Relaxed point defects in Nb2O5 (I-4)

Each is one defect in a periodic cell, named by the atoms that it adds and removes. Nearby atoms may have rearranged, and its site needn't be the most stable one. Unless it was free, the lattice is the bulk crystal's, which may come from another functional.

One O vacancy (Nb30O74, charge +2), loosely relaxed in r2SCAN:
104
Lattice="0 0 -11.4277 7.949 -7.949 -5.7138 -7.949 -7.949 -5.7138" pbc="T T T"
O -0.79 -14.091 -19.108
Nb -1.648 -12.48 -19.051
O 2.843 -12.455 -19.064
Nb 1.862 -10.798 -19.096
O 0.185 -11.484 -19.014
O 2.359 -10.465 -17.197
Nb 4.476 -9.531 -17.191
O 6.154 -8.74 -17.179
O -3.551 -8.307 -17.182
O -1.786 -11.965 -17.103
O -4.501 -10.859 -17.11
Nb -2.778 -10.073 -17.08
O -0.914 -9.23 -17.082
O -1.352 -7.049 -15.402
O 2.826 -12.461 -15.299
O 0.183 -11.461 -15.279
Nb 1.874 -10.789 -15.312
O 3.962 -9.724 -15.276
O 1.32 -8.863 -15.257
O -4.027 -6.072 -15.319
O -2.529 -10.373 -15.175
O -7.727 -7.953 -15.247
O 2.542 -5.58 -15.192
O -0.774 -14.085 -15.114
Nb -1.612 -12.467 -15.148
Nb -0.034 -7.92 -14.39
Nb 4.468 -9.579 -13.39
O 6.091 -8.694 -13.386
O -3.478 -8.116 -13.402
O 0.832 -6.649 -13.351
Nb -4.485 -6.307 -13.364
O -2.355 -5.421 -13.388
O -1.742 -11.887 -13.281
O -4.519 -10.738 -13.278
O 2.391 -10.604 -13.333
Nb -2.813 -9.806 -13.269
O -0.884 -9.184 -13.326
O 3.422 -7.799 -13.29
O -6.088 -7.155 -13.322
Nb 2.786 -6.09 -13.266
O 4.515 -5.19 -13.311
O 1.771 -3.996 -13.298
Nb 1.786 -10.448 -11.49
O 3.911 -9.762 -11.464
O 1.167 -8.692 -11.501
O -3.947 -6.169 -11.462
Nb -1.93 -5.07 -11.489
O -2.846 -3.404 -11.466
Nb 0.028 -15.859 -11.438
O -0.818 -14.072 -11.4
Nb -1.629 -12.418 -11.386
O 0.311 -11.515 -11.435
O -2.492 -10.274 -11.377
O -7.857 -7.855 -11.431
O -1.359 -7.042 -11.407
O 2.485 -5.614 -11.378
O -0.209 -4.437 -11.428
Nb 1.593 -3.489 -11.383
O 0.868 -1.81 -11.406
Nb -0.111 -7.839 -10.341
O 2.382 -10.6 -9.624
Nb 4.469 -9.578 -9.557
O 3.411 -7.793 -9.559
O -6.082 -7.168 -9.576
Nb -4.482 -6.305 -9.56
O -1.751 -11.895 -9.501
O -4.544 -10.748 -9.51
Nb -2.857 -9.833 -9.459
O 6.087 -8.686 -9.539
Nb 2.827 -6.067 -9.467
O -2.375 -5.379 -9.549
O 4.535 -5.179 -9.48
O 1.786 -3.983 -9.482
O -0.902 -9.209 -9.387
O -3.481 -8.12 -9.435
O 0.841 -6.593 -9.367
O 3.955 -9.709 -7.661
O 1.264 -8.868 -7.739
Nb -1.88 -5.098 -7.674
O -2.533 -10.393 -7.588
O -7.72 -7.951 -7.616
O -1.335 -7.047 -7.627
O -4.038 -6.055 -7.608
O 2.554 -5.574 -7.566
O -0.179 -4.469 -7.589
Nb 1.659 -3.489 -7.569
O -2.779 -3.382 -7.629
Nb 0.002 -0.045 -7.632
O 0.751 -1.878 -7.543
Nb -0.011 -7.979 -6.694
Nb -4.288 -6.628 -5.754
O -2.489 -5.354 -5.762
O 3.531 -7.746 -5.712
O -6.101 -6.888 -5.731
Nb 2.826 -6.055 -5.655
O 4.544 -5.12 -5.682
O 1.796 -4.031 -5.675
O 0.914 -6.748 -5.646
Nb -1.894 -5.115 -3.869
O -0.186 -4.488 -3.842
Nb 1.623 -3.509 -3.769
O -2.785 -3.388 -3.842
O 0.731 -1.89 -3.83
Nb 0.008 -0.047 -3.818

One Nb vacancy (Nb29O75, charge -5), loosely relaxed in r2SCAN:
104
Lattice="0 0 -11.4277 7.949 -7.949 -5.7138 -7.949 -7.949 -5.7138" pbc="T T T"
O -0.822 -14.066 -19.067
O 0.168 -11.412 -19.098
Nb 1.9 -10.737 -19.13
O 2.767 -12.465 -19.048
Nb -1.606 -12.393 -19.02
O 2.338 -10.46 -17.165
Nb 4.491 -9.498 -17.152
O 6.151 -8.714 -17.161
O -1.736 -11.91 -17.112
O -4.529 -10.767 -17.106
Nb -2.824 -9.799 -17.071
O -3.489 -8.147 -17.108
O -0.888 -9.229 -17.015
O 2.787 -12.511 -15.297
Nb 1.91 -10.796 -15.267
O 3.962 -9.738 -15.311
O -0.8 -14.069 -15.178
Nb -1.632 -12.407 -15.195
O 0.183 -11.452 -15.212
O -2.601 -10.351 -15.198
O 1.26 -8.829 -15.181
O -7.758 -7.984 -15.229
O -3.939 -6.214 -15.198
O 2.65 -5.473 -15.221
O -1.181 -7.125 -14.993
Nb 0.18 -8.026 -13.934
O 6.023 -8.761 -13.575
O -4.599 -10.801 -13.38
O 2.478 -10.497 -13.432
Nb 7.722 -8.041 -13.362
O 3.506 -7.734 -13.426
O 0.921 -6.354 -13.433
O -1.831 -11.926 -13.334
Nb -2.882 -9.854 -13.279
Nb 4.239 -9.732 -13.298
O -1.022 -9.335 -13.265
O -3.578 -8.172 -13.278
O -6.167 -7.15 -13.285
Nb -4.559 -6.335 -13.34
Nb 2.859 -6.04 -13.309
O -2.399 -5.353 -13.342
O 1.795 -3.893 -13.321
O 4.53 -5.062 -13.241
O 1.103 -8.537 -12.083
O -1.262 -7.073 -11.532
Nb -1.914 -5.076 -11.477
O -0.188 -4.476 -11.46
Nb 0.065 -15.788 -11.431
O -0.775 -14.066 -11.404
O 2.907 -12.402 -11.387
Nb -1.372 -12.241 -11.398
O 0.117 -11.353 -11.383
O -2.655 -10.374 -11.394
O 4.258 -9.429 -11.437
O 7.872 -7.984 -11.431
O -3.958 -6.181 -11.444
O 2.563 -5.594 -11.407
Nb 1.631 -3.461 -11.407
O -2.777 -3.407 -11.396
O 0.775 -1.86 -11.383
Nb 0.047 -8.049 -10.66
Nb 4.327 -9.788 -9.566
O -0.869 -9.328 -9.605
O -6.12 -7.217 -9.585
O 0.934 -6.806 -9.602
O -2.343 -5.434 -9.556
O -1.882 -11.922 -9.473
O -4.565 -10.661 -9.503
O 2.419 -10.337 -9.493
Nb -2.778 -9.832 -9.47
O -3.44 -8.129 -9.532
Nb 7.747 -8.032 -9.508
Nb -4.526 -6.375 -9.549
Nb 2.839 -6.108 -9.49
O 4.524 -5.143 -9.546
O 1.712 -4.026 -9.516
O 3.555 -7.757 -9.434
O 6.041 -8.774 -9.31
O -1.256 -7.108 -7.669
O -3.949 -6.164 -7.666
Nb -1.91 -5.199 -7.677
O -2.525 -10.28 -7.577
O 3.975 -9.779 -7.573
O 1.285 -8.796 -7.598
O -7.757 -8.012 -7.626
O 2.467 -5.609 -7.62
O -0.211 -4.528 -7.633
Nb 1.586 -3.512 -7.617
O -2.77 -3.45 -7.568
O 0.702 -1.899 -7.568
Nb 0.024 -7.926 -6.568
O 4.534 -5.144 -5.79
O 3.503 -7.752 -5.71
O -6.087 -7.106 -5.732
Nb -4.49 -6.1 -5.711
Nb 2.937 -5.98 -5.687
O -2.309 -5.521 -5.709
O 1.778 -4.003 -5.712
O 0.887 -6.635 -5.593
O -2.787 -3.492 -3.862
O 0.715 -1.887 -3.881
Nb -1.813 -5.303 -3.813
O -0.188 -4.483 -3.808
Nb 1.651 -3.468 -3.798

One Nb vacancy (Nb29O75, charge -4, atomic moments summing to 0.8 μB), loosely relaxed in r2SCAN:
104
Lattice="0 0 -11.4277 7.949 -7.949 -5.7138 -7.949 -7.949 -5.7138" pbc="T T T"
O -0.802 -14.06 -19.08
O 2.772 -12.458 -19.077
O 0.189 -11.39 -19.091
Nb -1.534 -12.37 -19.015
O 2.365 -10.482 -17.175
Nb 4.5 -9.476 -17.163
O 6.135 -8.645 -17.167
O -1.727 -11.931 -17.109
O -4.551 -10.759 -17.124
Nb -2.829 -9.793 -17.071
O -3.475 -8.142 -17.103
O -0.896 -9.242 -17.005
O 2.777 -12.532 -15.297
Nb 1.932 -10.83 -15.285
O 3.971 -9.774 -15.323
O 1.265 -8.84 -15.273
O -0.787 -14.066 -15.152
Nb -1.616 -12.404 -15.185
O 0.181 -11.442 -15.201
O -2.621 -10.363 -15.193
O -7.729 -7.988 -15.229
O -3.943 -6.192 -15.197
O 2.549 -5.536 -15.184
O -1.182 -7.115 -15.078
Nb 0.1 -8.094 -14.086
O 6.019 -8.772 -13.631
O 3.548 -7.718 -13.471
O 2.457 -10.468 -13.442
Nb 7.703 -8.052 -13.38
O -1.856 -11.939 -13.314
O -4.611 -10.795 -13.344
Nb -2.918 -9.868 -13.282
Nb 4.24 -9.748 -13.314
O -1.007 -9.375 -13.302
O -3.557 -8.162 -13.293
O 0.892 -6.504 -13.261
Nb -4.569 -6.339 -13.334
Nb 2.951 -6.017 -13.3
O -2.368 -5.377 -13.337
O 4.567 -5.06 -13.26
O 1.769 -3.965 -13.31
O -6.168 -7.152 -13.246
O 1.162 -8.431 -12.201
O 4.262 -9.378 -11.455
O -1.298 -7.11 -11.451
Nb -1.917 -5.069 -11.459
Nb 0.086 -15.776 -11.44
O -0.681 -14.002 -11.394
O 2.816 -12.409 -11.394
Nb -1.317 -12.196 -11.397
O 0.122 -11.206 -11.422
O -2.63 -10.342 -11.387
O 7.799 -8 -11.433
O -3.957 -6.163 -11.443
O 2.577 -5.606 -11.402
O -0.173 -4.533 -11.425
Nb 1.619 -3.466 -11.396
O -2.723 -3.379 -11.422
O 0.727 -1.883 -11.383
Nb 0.042 -8.061 -10.655
Nb 4.31 -9.758 -9.592
O -0.864 -9.289 -9.567
O -6.126 -7.236 -9.621
O 0.918 -6.825 -9.614
Nb -4.531 -6.409 -9.553
O -1.84 -11.897 -9.474
O -4.565 -10.689 -9.467
O 2.405 -10.299 -9.52
Nb -2.8 -9.85 -9.458
O -3.44 -8.135 -9.523
Nb 7.724 -8.035 -9.513
Nb 2.853 -6.088 -9.48
O -2.356 -5.417 -9.547
O 4.534 -5.152 -9.544
O 1.728 -4.029 -9.499
O 3.542 -7.749 -9.423
O 6.026 -8.771 -9.278
Nb 1.936 -10.717 -7.709
O -1.266 -7.11 -7.654
O -3.962 -6.154 -7.666
Nb -1.916 -5.221 -7.673
O -2.515 -10.286 -7.572
O 3.978 -9.789 -7.591
O 1.301 -8.791 -7.58
O -7.744 -8.018 -7.629
O 2.484 -5.606 -7.604
O -0.213 -4.539 -7.624
Nb 1.558 -3.526 -7.598
O 0.696 -1.907 -7.552
O -2.78 -3.453 -7.542
Nb 0.025 -7.93 -6.557
O 3.482 -7.758 -5.709
O -6.055 -7.154 -5.738
Nb -4.499 -6.079 -5.71
Nb 2.956 -5.971 -5.674
O -2.339 -5.502 -5.708
O 4.55 -5.147 -5.704
O 1.79 -4.01 -5.689
O 0.87 -6.62 -5.614
O -2.807 -3.48 -3.893
O 0.708 -1.897 -3.875
Nb -1.855 -5.254 -3.809
O -0.199 -4.491 -3.781
Nb 1.628 -3.48 -3.782

One interstitial O atom (Nb30O76, charge -2), loosely relaxed in r2SCAN:
106
Lattice="0 0 -11.4277 7.949 -7.949 -5.7138 -7.949 -7.949 -5.7138" pbc="T T T"
O 0.047 -15.837 -20.956
Nb 0.015 -15.866 -19.061
O 2.778 -12.405 -19.068
O 0.178 -11.413 -19.062
O -0.784 -14.027 -18.98
Nb -1.664 -12.398 -18.998
O 2.311 -10.395 -17.186
Nb 4.458 -9.576 -17.165
O -0.937 -9.19 -17.177
O 6.122 -8.754 -17.166
O -1.771 -11.861 -17.107
O -4.582 -10.729 -17.124
Nb -2.887 -9.774 -17.084
O -3.557 -8.106 -17.137
Nb 1.873 -10.721 -15.279
O 3.907 -9.664 -15.268
O -3.929 -6.121 -15.338
O -0.817 -14.037 -15.244
Nb -1.642 -12.379 -15.204
O 2.788 -12.415 -15.21
O 0.185 -11.403 -15.238
O -2.536 -10.252 -15.192
O 1.216 -8.818 -15.197
O 2.531 -5.596 -15.187
O -1.346 -7.142 -15.081
Nb -0.023 -7.966 -14.102
O -6.066 -7.113 -13.462
O 0.069 -15.824 -13.355
Nb 4.512 -9.629 -13.358
Nb -4.464 -6.188 -13.407
O -2.363 -5.425 -13.398
O -1.78 -11.894 -13.304
O -4.573 -10.721 -13.341
O 2.337 -10.403 -13.325
Nb -2.871 -9.791 -13.265
O 6.112 -8.672 -13.276
O -3.514 -8.102 -13.309
O 3.5 -7.761 -13.289
Nb 2.818 -6.083 -13.275
O 4.528 -5.14 -13.296
O 1.701 -4.009 -13.315
O -0.905 -9.282 -13.142
O 0.898 -6.663 -13.15
O 2.417 -12.506 -11.466
Nb 1.784 -10.597 -11.454
O 3.985 -9.832 -11.452
O -4.004 -6.137 -11.468
Nb -1.925 -5.132 -11.52
O -2.849 -3.407 -11.459
O -0.755 -14.021 -11.419
Nb -1.617 -12.39 -11.391
O 0.089 -11.276 -11.404
O -2.672 -10.348 -11.389
O -7.7 -7.845 -11.433
O 2.615 -5.517 -11.397
O -0.229 -4.463 -11.44
Nb 1.607 -3.496 -11.392
O 0.731 -1.861 -11.43
O -1.287 -7.081 -11.342
O 1.173 -8.754 -11.181
Nb -0.15 -7.847 -10.109
O 2.438 -10.527 -9.555
O 6.118 -8.718 -9.623
Nb 7.909 -7.941 -9.56
Nb -4.464 -6.269 -9.558
O -2.435 -5.37 -9.564
O -1.811 -11.942 -9.48
O -4.601 -10.803 -9.489
Nb -2.896 -9.841 -9.471
Nb 4.513 -9.713 -9.537
O -0.983 -9.428 -9.488
O -3.546 -8.139 -9.525
O 3.57 -7.759 -9.546
O -6.09 -7.108 -9.479
O 0.99 -6.465 -9.511
Nb 2.882 -6.092 -9.487
O 4.527 -5.034 -9.509
O 1.75 -3.931 -9.497
O -1.105 -7.121 -8.242
O -2.706 -3.355 -7.862
O 1.125 -8.774 -7.831
Nb 1.816 -10.632 -7.678
O -2.638 -10.329 -7.569
O 3.92 -9.678 -7.638
O -3.922 -6.185 -7.628
O 2.603 -5.551 -7.584
Nb -1.894 -5.199 -7.58
O -0.21 -4.46 -7.608
Nb 1.606 -3.478 -7.591
O 0.737 -1.841 -7.577
Nb -0.142 -7.814 -6.683
O -1.401 -6.357 -5.97
Nb -4.591 -6.153 -5.775
O -2.878 -4.673 -5.802
O 3.625 -7.71 -5.74
O -6.1 -7.221 -5.733
O 1.072 -6.85 -5.657
Nb 2.87 -6.047 -5.676
O 4.552 -5.103 -5.669
O 1.788 -4.014 -5.699
Nb -1.884 -5.28 -4.17
O -0.215 -4.545 -3.99
Nb 1.573 -3.507 -3.778
O 0.72 -1.867 -3.788
O -2.667 -3.417 -3.661
Nb -0.003 -0.009 -0.03

One interstitial O atom (Nb30O76, charge -1, atomic moments summing to 0.9 μB), loosely relaxed in r2SCAN:
106
Lattice="0 0 -11.4277 7.949 -7.949 -5.7138 -7.949 -7.949 -5.7138" pbc="T T T"
Nb -0.016 -15.875 -19.076
O 2.786 -12.429 -19.071
O 0.169 -11.412 -19.055
Nb 1.845 -10.72 -19.1
O -0.785 -14.029 -18.978
Nb -1.665 -12.398 -18.995
O 2.321 -10.427 -17.183
Nb 4.424 -9.574 -17.168
O -0.951 -9.154 -17.2
O 6.076 -8.726 -17.17
O -1.782 -11.853 -17.105
O -4.58 -10.704 -17.117
Nb -2.879 -9.776 -17.081
O -3.548 -8.095 -17.139
Nb 1.868 -10.738 -15.279
O 3.904 -9.675 -15.267
O -3.941 -6.15 -15.326
O -0.821 -14.044 -15.246
Nb -1.642 -12.385 -15.202
O 2.793 -12.423 -15.21
O 0.178 -11.41 -15.237
O -2.524 -10.249 -15.19
O 1.227 -8.817 -15.235
O -7.897 -7.895 -15.247
O 2.511 -5.592 -15.188
O -1.332 -7.144 -15.058
Nb 0.01 -7.981 -14.11
Nb 4.479 -9.611 -13.359
O -6.074 -7.129 -13.447
Nb -4.468 -6.255 -13.407
O -2.359 -5.411 -13.406
O -1.788 -11.898 -13.299
O -4.544 -10.72 -13.322
O 2.323 -10.398 -13.332
Nb -2.831 -9.796 -13.261
O 6.099 -8.689 -13.289
O -3.487 -8.104 -13.299
O 3.494 -7.758 -13.297
Nb 2.817 -6.071 -13.272
O 4.527 -5.141 -13.303
O 1.738 -3.998 -13.305
O -0.876 -9.302 -13.151
O 0.901 -6.661 -13.156
O 2.547 -12.48 -11.464
Nb 1.786 -10.639 -11.457
O 3.968 -9.815 -11.454
O -3.994 -6.134 -11.472
Nb -1.92 -5.112 -11.52
O -2.844 -3.396 -11.474
O -0.794 -14.039 -11.415
Nb -1.647 -12.406 -11.385
O 0.109 -11.345 -11.403
O -2.634 -10.343 -11.382
O -7.723 -7.864 -11.44
O -1.294 -7.073 -11.373
O 2.609 -5.517 -11.391
O -0.22 -4.462 -11.441
Nb 1.611 -3.483 -11.386
O 0.712 -1.861 -11.424
O 1.164 -8.767 -11.231
Nb -0.13 -7.85 -10.173
O 2.406 -10.502 -9.553
O 6.115 -8.738 -9.612
Nb 7.907 -7.943 -9.573
Nb -4.471 -6.281 -9.558
O -2.423 -5.352 -9.584
O -1.81 -11.934 -9.477
O -4.572 -10.792 -9.503
Nb -2.861 -9.829 -9.466
Nb 4.491 -9.685 -9.54
O -0.95 -9.397 -9.454
O -3.522 -8.132 -9.533
O 3.564 -7.754 -9.544
O -6.092 -7.115 -9.492
O 0.982 -6.49 -9.502
Nb 2.878 -6.08 -9.482
O 4.524 -5.037 -9.502
O 1.775 -3.931 -9.497
O -1.116 -7.09 -8.226
O 1.178 -8.785 -7.762
O -2.751 -3.366 -7.829
Nb -1.865 -5.155 -7.657
O -0.205 -4.418 -7.682
O -2.637 -10.33 -7.568
O 3.914 -9.688 -7.644
O -7.876 -7.883 -7.643
O -3.915 -6.187 -7.633
O 2.585 -5.54 -7.582
Nb 1.641 -3.456 -7.589
O 0.757 -1.831 -7.582
Nb -0.108 -7.841 -6.756
O -1.4 -6.206 -5.917
Nb 7.897 -7.971 -5.759
Nb -4.597 -6.227 -5.775
O -2.817 -4.793 -5.793
O 3.534 -7.731 -5.736
O -6.14 -7.195 -5.739
O 0.975 -6.769 -5.683
Nb 2.827 -6.048 -5.672
O 4.52 -5.118 -5.666
O 1.747 -4.004 -5.693
Nb -1.851 -5.254 -4.024
O -0.209 -4.511 -3.871
Nb 1.613 -3.481 -3.769
O 0.739 -1.856 -3.782
O -2.73 -3.429 -3.703

One interstitial Nb atom (Nb31O75, charge +5), loosely relaxed in r2SCAN:
106
Lattice="0 0 -11.4277 7.949 -7.949 -5.7138 -7.949 -7.949 -5.7138" pbc="T T T"
O 2.757 -12.461 -19.135
Nb 1.876 -10.794 -19.085
O -0.786 -14.055 -19.043
Nb -1.588 -12.418 -19.031
O 0.147 -11.367 -18.984
O 2.364 -10.44 -17.179
Nb 4.437 -9.515 -17.196
O 6.055 -8.651 -17.227
O -1.894 -11.928 -17.094
O -4.715 -10.533 -17.101
Nb -2.947 -10.051 -17.093
O -3.149 -8.1 -17.059
O -0.904 -9.339 -16.906
O -0.719 -14.012 -15.275
Nb 2.01 -10.819 -15.284
O 3.989 -9.754 -15.254
O -7.785 -7.914 -15.284
O 2.841 -12.507 -15.248
Nb -1.445 -12.344 -15.172
O 0.233 -11.37 -15.223
O -2.667 -10.429 -15.176
O -3.906 -6.185 -15.235
O 2.388 -5.62 -15.187
O 1.342 -8.834 -15.006
O -1.111 -7.035 -15.018
Nb 0.163 -8.047 -13.87
Nb 7.915 -7.962 -13.45
O 2.526 -10.62 -13.363
Nb 4.417 -9.468 -13.358
O 6.074 -8.67 -13.377
O 4.533 -5.077 -13.405
O -1.764 -11.953 -13.28
O -4.638 -10.885 -13.25
Nb -2.936 -9.886 -13.278
O -1.044 -9.343 -13.254
O -3.59 -8.186 -13.339
O 3.504 -7.719 -13.331
O -6.117 -7.168 -13.346
Nb -4.503 -6.354 -13.331
Nb 2.863 -5.985 -13.311
O -2.462 -5.325 -13.321
O 1.759 -3.952 -13.3
O 0.965 -6.591 -12.986
O 1.127 -8.939 -11.92
O -1.366 -7.087 -11.673
Nb 1.944 -10.85 -11.477
O 3.906 -9.699 -11.465
O -7.816 -7.91 -11.474
O -0.784 -14.059 -11.361
O 2.811 -12.56 -11.407
Nb -1.554 -12.394 -11.388
O 0.217 -11.488 -11.431
O -2.63 -10.4 -11.384
O -3.983 -6.161 -11.427
O 2.717 -5.387 -11.422
Nb -1.983 -5.083 -11.424
O -0.223 -4.552 -11.363
Nb 1.456 -3.496 -11.421
O -2.81 -3.378 -11.42
O 0.566 -1.91 -11.435
Nb -0.055 -8.001 -10.778
O -0.884 -9.183 -9.656
O 3.395 -7.693 -9.659
O 0.872 -6.695 -9.687
O 2.28 -10.381 -9.598
Nb 4.377 -9.4 -9.565
Nb 7.914 -7.953 -9.64
Nb 3.01 -5.868 -9.596
O -1.756 -11.881 -9.496
O -4.575 -10.767 -9.511
Nb -2.858 -9.88 -9.482
O 6.05 -8.634 -9.542
O -3.46 -8.151 -9.486
O -6.079 -7.199 -9.526
Nb -4.467 -6.406 -9.519
O -2.334 -5.488 -9.516
O 1.789 -4.044 -9.498
O 4.642 -5.172 -9.329
O 3.928 -9.688 -7.669
O 1.3 -8.775 -7.711
O -7.809 -7.839 -7.659
Nb 0.684 -7.082 -7.746
O -0.126 -4.836 -7.698
O -2.539 -10.318 -7.579
O -3.869 -6.163 -7.578
O 2.365 -5.836 -7.61
Nb -2.003 -5.051 -7.641
Nb 1.526 -3.502 -7.585
O 0.603 -1.94 -7.61
O -1.22 -7.211 -7.493
O -2.625 -3.35 -7.517
Nb 7.907 -7.948 -5.83
O 0.721 -6.826 -5.768
O -5.991 -7.368 -5.736
Nb -4.477 -6.402 -5.684
O 4.507 -5.189 -5.682
O 1.682 -4.107 -5.693
O 3.399 -7.778 -5.624
Nb 2.881 -6.02 -5.595
O -2.178 -5.596 -5.648
Nb -1.12 -7.554 -5.471
O -2.888 -3.32 -3.926
Nb 1.571 -3.461 -3.796
O 0.714 -1.847 -3.827
Nb -1.998 -4.914 -3.724
O -0.252 -4.403 -3.685

O in place of one Nb atom (Nb29O76, charge +1), loosely relaxed in r2SCAN:
105
Lattice="0 0 -11.4277 7.949 -7.949 -5.7138 -7.949 -7.949 -5.7138" pbc="T T T"
O 2.734 -12.385 -19.381
O -0.856 -14.06 -19.071
Nb -1.557 -12.383 -19.047
O 0.165 -11.4 -18.996
Nb 1.887 -10.698 -19.038
O 2.318 -10.51 -17.195
Nb 4.459 -9.614 -17.197
O 6.078 -8.669 -17.247
O -3.488 -8.214 -17.179
O -1.828 -11.923 -17.105
O -4.553 -10.759 -17.145
Nb -2.847 -9.979 -17.086
O -0.939 -9.217 -17.084
O 1.205 -8.771 -15.36
O 3.904 -9.72 -15.346
O -7.675 -7.818 -15.32
O -3.995 -6.192 -15.298
O -0.827 -14.059 -15.231
Nb -1.529 -12.386 -15.155
O 2.774 -12.41 -15.215
Nb 1.925 -10.686 -15.156
O -2.5 -10.277 -15.162
O 0.175 -11.38 -15.149
O -1.201 -6.954 -15.079
O 2.282 -5.692 -15.14
Nb 0.029 -7.99 -14.169
O 6.089 -8.789 -13.781
Nb 7.781 -8.028 -13.53
O 2.421 -10.254 -13.381
O 3.65 -7.658 -13.44
Nb -4.585 -6.264 -13.392
O -2.427 -5.293 -13.389
O 4.512 -5.019 -13.426
O -4.548 -10.75 -13.319
Nb -2.887 -9.797 -13.269
Nb 4.34 -9.606 -13.317
O -3.521 -8.094 -13.327
Nb 2.93 -5.999 -13.266
O 1.741 -4.038 -13.288
O -1.72 -11.893 -13.219
O -6.168 -7.092 -13.23
O -0.842 -9.248 -13.112
O 1.045 -7.179 -12.75
O 2.999 -12.315 -11.549
O 7.741 -7.989 -11.499
O -1.351 -7.035 -11.479
O -4.019 -6.024 -11.504
Nb -1.907 -5.184 -11.51
O -2.783 -3.375 -11.485
O -0.927 -14.049 -11.432
Nb -1.926 -12.486 -11.367
O -2.645 -10.37 -11.395
O 4.42 -9.334 -11.45
O 2.658 -5.517 -11.379
O -0.193 -4.487 -11.441
Nb 1.538 -3.484 -11.389
O 0.748 -1.828 -11.443
O 1.829 -11.771 -11.215
Nb 0.24 -7.971 -10.867
O 0.95 -12.542 -10.717
O 1.682 -9.293 -10.578
O 2.338 -10.187 -9.784
O -0.917 -9.085 -9.787
Nb -7.922 -7.974 -9.669
O -6.138 -7.066 -9.75
O 0.922 -6.735 -9.739
Nb -4.506 -6.245 -9.595
O -2.441 -5.344 -9.582
O -1.678 -11.85 -9.535
O -4.468 -10.807 -9.466
Nb -2.727 -9.714 -9.493
Nb 4.56 -9.508 -9.544
O -3.574 -8.103 -9.548
Nb 2.921 -5.981 -9.453
O 1.765 -3.968 -9.494
O 3.616 -7.661 -9.425
O 4.537 -5.014 -9.374
O 6.222 -8.797 -9.199
O 1.181 -8.823 -7.776
O -1.405 -7.082 -7.76
O 3.846 -9.749 -7.674
O -7.712 -7.79 -7.661
O -4.011 -6.111 -7.658
Nb -1.924 -5.107 -7.698
O -0.209 -4.471 -7.664
O -2.461 -10.258 -7.618
O 2.433 -5.599 -7.572
Nb 1.594 -3.481 -7.566
O -2.834 -3.401 -7.603
O 0.768 -1.841 -7.587
Nb -0.136 -7.98 -6.76
Nb 7.88 -7.907 -5.855
O 3.348 -7.782 -5.765
O -6.094 -7.041 -5.797
Nb -4.377 -6.523 -5.759
O -2.354 -5.454 -5.761
O 0.679 -6.632 -5.732
Nb 2.564 -6.165 -5.651
O 1.761 -3.998 -5.67
O 4.34 -5.194 -5.575
Nb -1.897 -5.049 -3.869
O -2.947 -3.406 -3.917
O -0.256 -4.296 -3.812
Nb 1.722 -3.449 -3.759
O 0.906 -1.782 -3.806

O in place of one Nb atom (Nb29O76, charge -1), loosely relaxed in r2SCAN:
105
Lattice="0 0 -11.4277 7.949 -7.949 -5.7138 -7.949 -7.949 -5.7138" pbc="T T T"
Nb -1.573 -12.412 -19.05
O 2.746 -12.43 -19.082
O 0.155 -11.383 -19.06
O -0.819 -14.073 -19.049
O 2.362 -10.423 -17.169
Nb 4.446 -9.572 -17.152
O 6.087 -8.663 -17.175
O -3.533 -8.224 -17.159
O -1.813 -11.918 -17.112
O -4.563 -10.762 -17.118
Nb -2.847 -10.012 -17.077
O -0.967 -9.221 -17.012
O 2.749 -12.487 -15.319
Nb 1.886 -10.744 -15.268
O 3.935 -9.709 -15.304
O -7.719 -7.882 -15.259
O -4.012 -6.147 -15.272
O -0.765 -14.061 -15.205
Nb -1.594 -12.428 -15.168
O 0.157 -11.393 -15.239
O -2.605 -10.379 -15.187
O 1.233 -8.772 -15.193
O 2.601 -5.503 -15.233
O -1.201 -7.084 -14.972
Nb 0.151 -7.988 -13.931
O 6.044 -8.76 -13.611
O 2.468 -10.473 -13.451
O -3.565 -8.117 -13.355
Nb 7.773 -8.051 -13.405
O 3.525 -7.703 -13.401
O 0.957 -6.367 -13.38
O -2.429 -5.319 -13.354
O 4.548 -5.011 -13.39
O -1.666 -11.914 -13.259
O -4.548 -10.821 -13.318
Nb -2.87 -9.79 -13.288
Nb 4.286 -9.643 -13.309
O -1 -9.357 -13.272
Nb -4.585 -6.283 -13.342
Nb 2.885 -6.003 -13.276
O 1.824 -3.896 -13.299
O -6.168 -7.125 -13.241
O 1.09 -8.59 -12.018
O -1.265 -7.063 -11.553
O -3.954 -6.159 -11.459
Nb -1.931 -5.123 -11.483
O -0.19 -4.498 -11.451
O -0.89 -14.048 -11.392
Nb -1.873 -12.461 -11.41
O 0.903 -12.287 -11.403
O 3.09 -12.211 -11.397
O 1.947 -11.558 -11.429
O -2.629 -10.372 -11.402
O 4.167 -9.471 -11.439
O 7.846 -7.974 -11.447
O 2.651 -5.544 -11.385
Nb 1.538 -3.48 -11.39
O -2.76 -3.387 -11.414
O 0.749 -1.828 -11.388
Nb 0.069 -7.99 -10.633
O -0.82 -9.35 -9.663
Nb 7.806 -8.036 -9.551
O -6.107 -7.209 -9.639
O 0.958 -6.727 -9.587
Nb -4.546 -6.317 -9.569
O -2.38 -5.405 -9.56
O -1.711 -11.903 -9.55
O -4.496 -10.696 -9.518
O 2.382 -10.286 -9.493
Nb -2.751 -9.777 -9.478
Nb 4.378 -9.72 -9.549
O -3.426 -8.092 -9.493
Nb 2.863 -6.078 -9.461
O 1.751 -3.99 -9.508
O 3.575 -7.726 -9.448
O 4.555 -5.103 -9.397
O 6.079 -8.783 -9.313
Nb 1.881 -10.69 -7.702
O -1.353 -7.108 -7.714
Nb -1.914 -5.119 -7.679
O -2.484 -10.294 -7.602
O 3.928 -9.732 -7.593
O 1.204 -8.759 -7.585
O -7.735 -7.889 -7.616
O -4.031 -6.076 -7.616
O 2.453 -5.611 -7.573
O -0.195 -4.526 -7.644
Nb 1.626 -3.498 -7.592
O -2.778 -3.412 -7.577
O 0.744 -1.876 -7.591
Nb -0.124 -7.942 -6.611
Nb 7.886 -7.892 -5.752
O 4.414 -5.178 -5.767
O 3.408 -7.754 -5.689
O -6.12 -6.971 -5.734
Nb -4.368 -6.535 -5.729
O -2.325 -5.523 -5.721
O 1.75 -3.993 -5.688
O 0.731 -6.604 -5.59
Nb 2.618 -6.12 -5.649
O -2.827 -3.474 -3.875
Nb -1.805 -5.236 -3.821
O -0.185 -4.426 -3.789
Nb 1.7 -3.445 -3.779
O 0.785 -1.848 -3.817
